Relaxed crystal structures

Ca2Pd3Bi4 (I4/mmm), relaxed in r2SCAN:
{"group": "I4/mmm", "cell": {"a": 4.68, "c": 41.922}, "sites": [["Ca", "4e", 0, 0, 0.0513], ["Ca", "4e", 0, 0, 0.1875], ["Pd", "4c", 0, 0.5, 0], ["Pd", "4d", 0, 0.5, 0.25], ["Pd", "4e", 0, 0, 0.3472], ["Bi", "4e", 0, 0, 0.2838], ["Bi", "4e", 0, 0, 0.4613], ["Bi", "8g", 0, 0.5, 0.1175]]}

Sr2Pd3Bi4 (I4/mmm), relaxed in r2SCAN:
{"group": "I4/mmm", "cell": {"a": 4.755, "c": 42.892}, "sites": [["Sr", "4e", 0, 0, 0.0549], ["Sr", "4e", 0, 0, 0.1877], ["Pd", "4c", 0, 0.5, 0], ["Pd", "4d", 0, 0.5, 0.25], ["Pd", "4e", 0, 0, 0.3455], ["Bi", "4e", 0, 0, 0.2821], ["Bi", "4e", 0, 0, 0.463], ["Bi", "8g", 0, 0.5, 0.1205]]}

Sr2Pd3Sb4 (I4/mmm), relaxed in r2SCAN:
{"group": "I4/mmm", "cell": {"a": 4.583, "c": 42.937}, "sites": [["Sr", "4e", 0, 0, 0.0588], ["Sr", "4e", 0, 0, 0.1879], ["Pd", "4c", 0, 0.5, 0], ["Pd", "4d", 0, 0.5, 0.25], ["Pd", "4e", 0, 0, 0.3443], ["Sb", "4e", 0, 0, 0.2822], ["Sb", "4e", 0, 0, 0.465], ["Sb", "8g", 0, 0.5, 0.1222]]}

Mg2Pd3Sb4 (I4/mmm), relaxed in r2SCAN:
{"group": "I4/mmm", "cell": {"a": 4.401, "c": 41.824}, "sites": [["Mg", "4e", 0, 0, 0.0447], ["Mg", "4e", 0, 0, 0.2087], ["Pd", "4c", 0, 0.5, 0], ["Pd", "4d", 0, 0.5, 0.25], ["Pd", "4e", 0, 0, 0.3528], ["Sb", "4e", 0, 0, 0.2908], ["Sb", "4e", 0, 0, 0.4604], ["Sb", "8g", 0, 0.5, 0.1107]]}

Ca2Pt3Sb4 (I4/mmm), relaxed in r2SCAN:
{"group": "I4/mmm", "cell": {"a": 4.514, "c": 41.431}, "sites": [["Ca", "4e", 0, 0, 0.0535], ["Ca", "4e", 0, 0, 0.1864], ["Pt", "4c", 0, 0.5, 0], ["Pt", "4d", 0, 0.5, 0.25], ["Pt", "4e", 0, 0, 0.3462], ["Sb", "4e", 0, 0, 0.2841], ["Sb", "4e", 0, 0, 0.4619], ["Sb", "8g", 0, 0.5, 0.1182]]}

Ba2Pd3Sb4 (I4/mmm), relaxed in r2SCAN:
{"group": "I4/mmm", "cell": {"a": 4.664, "c": 44.61}, "sites": [["Ba", "4e", 0, 0, 0.0614], ["Ba", "4e", 0, 0, 0.1889], ["Pd", "4c", 0, 0.5, 0], ["Pd", "4d", 0, 0.5, 0.25], ["Pd", "4e", 0, 0, 0.3426], ["Sb", "4e", 0, 0, 0.2803], ["Sb", "4e", 0, 0, 0.4671], ["Sb", "8g", 0, 0.5, 0.1255]]}

Ca2Pd3Bi4 (I4/mmm), relaxed in PBEsol:
{"group": "I4/mmm", "cell": {"a": 4.641, "c": 41.259}, "sites": [["Ca", "4e", 0, 0, 0.0503], ["Ca", "4e", 0, 0, 0.187], ["Pd", "4c", 0, 0.5, 0], ["Pd", "4d", 0, 0.5, 0.25], ["Pd", "4e", 0, 0, 0.3479], ["Bi", "4e", 0, 0, 0.2841], ["Bi", "4e", 0, 0, 0.4603], ["Bi", "8g", 0, 0.5, 0.1158]]}
